Relaxed crystal structures

PN2H (P212121), relaxed in PBEsol:
{"group": "P2_12_12_1", "cell": {"a": 4.662, "b": 4.703, "c": 7.033}, "sites": [["P", "4a", -0.0304, 0.2591, 0.1164], ["N", "4a", 0.1487, 0.5138, 0.2318], ["N", "4a", 0.1921, 0.1004, -0.0208], ["H", "4a", 0.3594, 0.5352, 0.1862]]}

BN (Imm2), relaxed in r2SCAN:
{"group": "Imm2", "cell": {"a": 2.5, "b": 16.494, "c": 14.051}, "sites": [["B", "2a", 0, 0, 0], ["B", "4d", 0, 0.388, 0.5884], ["B", "4d", 0, 0.2179, 0.1799], ["B", "4d", 0, 0.1773, 0.7729], ["B", "4d", 0, 0.4263, 0.368], ["N", "2b", 0, 0.5, 0.4308], ["N", "4d", 0, 0.0778, 0.0579], ["N", "4d", 0, 0.3164, 0.6497], ["N", "4d", 0, 0.2887, 0.2423], ["N", "4d", 0, 0.1068, 0.8361]]}

BN (P-6m2), relaxed in r2SCAN:
{"group": "P-6m2", "cell": {"a": 13.855, "c": 2.504}, "sites": [["B", "1a", 0, 0, 0], ["B", "3k", 0.0912, -0.0912, 0.5], ["B", "3j", 0.1815, -0.1815, 0], ["B", "3k", 0.2726, -0.2726, 0.5], ["N", "1d", "1/3", "2/3", 0.5], ["N", "3j", 0.0615, -0.0615, 0], ["N", "3k", 0.1518, -0.1518, 0.5], ["N", "3j", 0.2422, -0.2422, 0]]}

BN (Fmm2), relaxed in r2SCAN:
{"group": "Fmm2", "cell": {"a": 2.502, "b": 6.955, "c": 4.329}, "sites": [["B", "4a", 0, 0, 0], ["N", "4a", 0, 0, 0.3335]]}

PN2H (C2), relaxed in r2SCAN:
{"group": "C2", "cell": {"a": 9.829, "b": 11.141, "c": 7.006, "beta": 134.05}, "sites": [["P", "2a", 0, 0, 0], ["P", "4c", 0.3244, 0.1689, 0.2762], ["P", "4c", 0.5791, 0.343, 0.3863], ["N", "4c", 0.1435, 0.0908, 0.0135], ["N", "4c", 0.6328, 0.4306, 0.2718], ["N", "4c", 0.3871, 0.2556, 0.1464], ["N", "4c", 0.2577, 0.2548, 0.384], ["N", "2b", 0, 0.5864, 0.5], ["N", "2b", 0, 0.922, 0.5], ["H", "2b", 0, 0.0122, 0.5], ["H", "4c", 0.0631, 0.1428, 0.8471], ["H", "4c", 0.2789, 0.3063, 0.9884]]}

PN2H (P1), relaxed in r2SCAN:
{"group": "P1", "cell": {"a": 7.063, "b": 7.15, "c": 7.514, "alpha": 59.99, "beta": 62.63, "gamma": 89.57}, "sites": [["P", "1a", 0, 0, 0], ["P", "1a", 0.9023, 0.1595, 0.3066], ["P", "1a", 0.7865, 0.5338, 0.2877], ["P", "1a", 0.8707, 0.2355, 0.6605], ["P", "1a", 0.4676, 0.0958, 0.6844], ["N", "1a", 0.0264, 0.0417, 0.1798], ["N", "1a", 0.7877, 0.7852, 0.1447], ["N", "1a", 0.9634, 0.2217, 0.8153], ["N", "1a", 0.2229, 0.9508, 0.8505], ["N", "1a", 0.9095, 0.4154, 0.1556], ["N", "1a", 0.5962, 0.0952, 0.8256], ["N", "1a", 0.9966, 0.141, 0.4831], ["N", "1a", 0.5171, 0.3713, 0.4871], ["N", "1a", 0.6256, 0.0032, 0.5183], ["N", "1a", 0.8891, 0.4953, 0.4668], ["H", "1a", 0.5589, 0.9412, 0.9754], ["H", "1a", 0.0379, 0.9984, 0.5635], ["H", "1a", 0.4016, 0.4408, 0.5536], ["H", "1a", 0.5528, 0.9535, 0.4538], ["H", "1a", 0.8699, 0.6004, 0.5235]]}
